Relaxed surfaces of Ni3GaSi5 (P3m1)

Miller indices refer to the conventional cell with roughly a = 3.8 Å, c = 9.4 Å. A slab's termination, or an adsorbate's site, needn't be the most stable one. Unless it was free, the lattice is the bulk crystal's, which may come from another functional.

A (0001) slab (1 Ga, 3 Ni and 5 Si atoms), relaxed in r2SCAN with the first 5 atoms held:
9
Lattice="3.8179 0 0 -1.9089 3.3064 0 0 0 21.8152" pbc="T T F"
Ga 0 0 5.68
Ni 1.909 1.102 6.619
Si 0 2.204 7.288
Si 1.909 1.102 8.869
Ni 0 2.204 9.664
Si 0 0 10.421
Si 0 2.204 12.01
Ni 0 0 12.73
Si 1.909 1.102 13.412

A (0001) slab (1 Ga, 3 Ni and 5 Si atoms), relaxed in r2SCAN with the first 5 atoms held:
9
Lattice="3.8179 0 0 -1.9089 3.3064 0 0 0 21.8152" pbc="T T F"
Si 1.909 1.102 5.904
Ni 0 0 6.585
Si 0 2.204 7.306
Si 0 0 8.894
Ni 0 2.204 9.651
Si 1.909 1.102 10.497
Si 0 2.204 12.046
Ni 1.909 1.102 12.732
Ga 0 0 13.664

A (0001) slab with H2O added as an adsorbate (3 Ga, 2 H, 9 Ni, 1 O and 15 Si atoms), relaxed in r2SCAN with the first 15 atoms held:
30
Lattice="0 6.6128 0 -5.7268 3.3064 0 0 0 21.8152" pbc="T T F"
Si -1.909 1.102 5.904
Si -3.818 4.409 5.904
Si 0 4.409 5.904
Ni 0 0 6.585
Ni -1.909 3.306 6.585
Ni -3.818 6.613 6.585
Si -3.818 2.204 7.306
Si 0 2.204 7.306
Si -1.909 5.511 7.306
Si 0 0 8.894
Si -1.909 3.306 8.894
Si -3.818 6.613 8.894
Ni -3.818 2.204 9.651
Ni 0 2.204 9.651
Ni -1.909 5.511 9.651
Si -1.908 1.102 10.503
Si -3.819 4.407 10.497
Si -5.726 7.715 10.497
Si -0.002 2.211 12.052
Si -1.916 5.509 12.053
Si -3.82 8.817 12.06
Ni -1.915 1.105 12.734
Ni -3.818 4.411 12.727
Ni -0.002 4.406 12.727
Ga -0.014 0.009 13.632
Ga -1.903 3.311 13.662
Ga -3.819 6.604 13.661
H -4.342 3.358 15.795
H -5.115 8.642 15.756
O -5.239 9.604 15.803

A (0001) slab with H2O added as an adsorbate (3 Ga, 2 H, 9 Ni, 1 O and 15 Si atoms), relaxed in r2SCAN with the first 15 atoms held:
30
Lattice="0 6.6128 0 -5.7268 3.3064 0 0 0 21.8152" pbc="T T F"
Ga 0 0 5.68
Ga -1.909 3.306 5.68
Ga -3.818 6.613 5.68
Ni -1.909 1.102 6.619
Ni -3.818 4.409 6.619
Ni 0 4.409 6.619
Si -3.818 2.204 7.288
Si 0 2.204 7.288
Si -1.909 5.511 7.288
Si -1.909 1.102 8.869
Si -3.818 4.409 8.869
Si 0 4.409 8.869
Ni -3.818 2.204 9.664
Ni 0 2.204 9.664
Ni -1.909 5.511 9.664
Si 0 0 10.411
Si -1.909 3.302 10.426
Si -3.818 6.613 10.41
Si -3.839 2.222 12.005
Si -5.707 5.528 12.005
Si -1.91 5.493 12.014
Ni -0.004 0.011 12.72
Ni -1.91 3.296 12.747
Ni -3.816 6.624 12.719
Si -3.824 4.413 13.443
Si -5.723 7.719 13.442
Si -1.911 7.715 13.356
H -2.692 6.599 15.392
H -1.132 6.623 15.413
O -1.92 7.197 15.365

A (0001) slab with NH3 added as an adsorbate (3 Ga, 3 H, 1 N, 9 Ni and 15 Si atoms), relaxed in r2SCAN with the first 15 atoms held:
31
Lattice="0 6.6128 0 -5.7268 3.3064 0 0 0 21.8152" pbc="T T F"
Ga 0 0 5.68
Ga -1.909 3.306 5.68
Ga -3.818 6.613 5.68
Ni -1.909 1.102 6.619
Ni -3.818 4.409 6.619
Ni 0 4.409 6.619
Si -3.818 2.204 7.288
Si 0 2.204 7.288
Si -1.909 5.511 7.288
Si -1.909 1.102 8.869
Si -3.818 4.409 8.869
Si 0 4.409 8.869
Ni -3.818 2.204 9.664
Ni 0 2.204 9.664
Ni -1.909 5.511 9.664
Si -0.001 0.001 10.408
Si -1.909 3.305 10.408
Si -3.817 6.613 10.408
Si -3.84 2.217 12.013
Si -5.704 5.524 12.013
Si -1.909 5.485 12.013
Ni -0.004 0.002 12.711
Ni -1.909 3.302 12.711
Ni -3.814 6.615 12.711
Si -1.909 1.102 13.314
Si -3.818 4.409 13.458
Si 0 4.409 13.458
N -1.909 1.102 15.274
H -2.743 1.584 15.608
H -1.075 1.584 15.608
H -1.909 6.752 15.608

A (0001) slab with NH3 added as an adsorbate (3 Ga, 3 H, 1 N, 9 Ni and 15 Si atoms), relaxed in r2SCAN with the first 15 atoms held:
31
Lattice="0 6.6128 0 -5.7268 3.3064 0 0 0 21.8152" pbc="T T F"
Si -1.909 1.102 5.904
Si -3.818 4.409 5.904
Si 0 4.409 5.904
Ni 0 0 6.585
Ni -1.909 3.306 6.585
Ni -3.818 6.613 6.585
Si -3.818 2.204 7.306
Si 0 2.204 7.306
Si -1.909 5.511 7.306
Si 0 0 8.894
Si -1.909 3.306 8.894
Si -3.818 6.613 8.894
Ni -3.818 2.204 9.651
Ni 0 2.204 9.651
Ni -1.909 5.511 9.651
Si -1.909 1.103 10.491
Si -3.818 4.409 10.491
Si -0.001 4.409 10.49
Si -3.818 2.209 12.057
Si -0.001 2.206 12.058
Si -1.908 5.512 12.058
Ni -1.899 1.111 12.718
Ni -3.818 4.399 12.719
Ni -0.012 4.418 12.717
Ga -3.818 6.617 13.588
Ga 0 0.002 13.672
Ga -1.91 3.309 13.672
N -3.837 6.615 15.71
H -4.668 6.128 16.03
H -3.85 7.572 16.05
H -3.009 6.139 16.053
